Relaxed structures: Ge0.875Sn0.125/Si0.625Ge0.28125Sn0.09375 on Si0.5Ge0.5(001)

Each layer is strained to the substrate's lattice, and an alloy is one quasirandom cell.

Bulk Si0.625Ge0.28125Sn0.09375, strained in its (001) plane (9 Ge, 20 Si and 3 Sn atoms), relaxed in r2SCAN+rVV10:
32
Lattice="7.8362 0 0 0 7.8362 0 0 0 11.2605" pbc="T T T"
Si 3.916 3.959 0.705
Ge 3.921 7.791 0.7
Ge 0.002 0.005 0.929
Si 0.004 3.914 0.937
Si 5.821 3.915 2.134
Si 5.821 0.006 2.172
Si 2.018 3.945 2.154
Si 2.019 7.812 2.193
Si 5.735 1.967 3.448
Si 2.097 1.97 3.455
Si 1.981 5.868 3.563
Ge 5.857 5.872 3.559
Si 3.923 1.967 4.908
Sn 7.827 1.966 4.901
Si 0.026 5.87 4.939
Si 3.893 5.871 4.932
Si 3.915 0 6.231
Si 3.938 3.92 6.252
Si 7.814 4.031 6.394
Si 0.005 7.724 6.375
Ge 2.012 0.003 7.688
Ge 2.009 3.913 7.679
Si 5.824 3.965 7.672
Ge 5.824 7.787 7.681
Ge 5.795 1.991 9.037
Si 2.048 1.964 9.059
Si 5.741 5.843 9.084
Ge 2.085 5.87 9.115
Sn 0.025 1.986 10.573
Ge 3.896 1.988 10.556
Si 3.946 5.846 10.563
Sn 7.802 5.85 10.58

A superlattice of the two layers (55 Ge, 32 Si and 9 Sn atoms), relaxed in r2SCAN:
96
Lattice="7.8362 0 0 0 7.8362 0 0 0 34.6999" pbc="T T T"
Ge 3.931 3.915 0.733
Ge 3.922 7.835 0.743
Ge 7.825 4.053 0.776
Ge 0.005 7.694 0.788
Ge 1.963 3.961 2.164
Ge 5.877 3.953 2.225
Ge 1.967 7.787 2.212
Ge 5.879 7.792 2.223
Ge 1.873 1.982 3.534
Ge 5.972 1.954 3.616
Ge 2.002 5.844 3.696
Ge 5.842 5.872 3.74
Ge 0.05 1.979 5.114
Sn 3.878 1.975 5.119
Ge 0.026 5.852 5.115
Ge 3.9 5.842 5.225
Ge 0.103 7.825 6.519
Ge 0.028 3.927 6.617
Ge 3.793 7.771 6.661
Ge 3.905 3.959 6.759
Sn 5.909 0.054 8.074
Ge 5.926 3.894 8.099
Ge 1.924 3.946 8.179
Ge 1.904 7.797 8.162
Ge 1.878 1.95 9.574
Ge 5.979 2.054 9.649
Ge 1.935 5.876 9.699
Sn 5.872 5.814 9.792
Ge 0.03 1.976 11.16
Sn 3.908 1.972 11.168
Ge 0.103 5.867 11.268
Ge 3.794 5.864 11.293
Ge 0.022 0.012 12.647
Ge 0.047 3.909 12.669
Ge 3.871 3.973 12.791
Ge 3.897 7.78 12.769
Ge 5.917 3.947 14.122
Ge 5.918 7.805 14.139
Ge 1.916 3.921 14.209
Ge 1.917 7.834 14.181
Ge 5.959 1.965 15.536
Ge 1.875 1.956 15.601
Ge 5.916 5.868 15.633
Ge 1.919 5.88 15.651
Ge 3.92 5.852 17.047
Sn 3.931 1.977 17.118
Ge 7.822 1.986 17.101
Ge 7.833 5.859 17.141
Si 7.833 3.915 18.543
Ge 7.832 0.013 18.558
Si 3.917 4.043 18.586
Ge 3.916 7.71 18.595
Si 5.875 3.944 19.896
Si 1.957 3.958 19.911
Si 5.873 7.819 19.946
Si 1.958 7.804 19.966
Si 2.064 1.976 21.213
Si 5.766 1.972 21.193
Si 1.927 5.866 21.345
Ge 5.914 5.872 21.357
Si 3.925 1.971 22.642
Sn 7.823 1.969 22.699
Si 3.891 5.87 22.673
Si 0.031 5.868 22.776
Si 3.914 0.003 23.988
Si 3.938 3.92 24.013
Si 7.814 4.023 24.208
Si 0.006 7.733 24.185
Ge 2.024 0.008 25.479
Ge 2.02 3.909 25.472
Si 5.814 3.963 25.464
Ge 5.813 7.789 25.471
Ge 5.79 1.993 26.838
Si 2.055 1.965 26.861
Si 5.738 5.842 26.881
Ge 2.089 5.87 26.914
Sn 0.028 1.986 28.382
Ge 3.896 1.989 28.363
Si 3.948 5.844 28.37
Sn 7.802 5.849 28.391
Si 3.918 3.955 29.778
Ge 3.923 7.793 29.766
Ge 0.003 0.005 30.013
Si 0.008 3.912 30.022
Si 2.03 3.942 31.243
Si 5.814 3.907 31.218
Si 5.811 0.011 31.252
Si 2.032 7.811 31.272
Si 2.11 1.963 32.55
Si 5.727 1.963 32.553
Ge 5.84 5.874 32.634
Si 2.002 5.871 32.654
Si 3.92 1.959 34.032
Sn 7.835 1.955 33.983
Si 0.019 5.875 33.971
Si 3.905 5.874 34.056
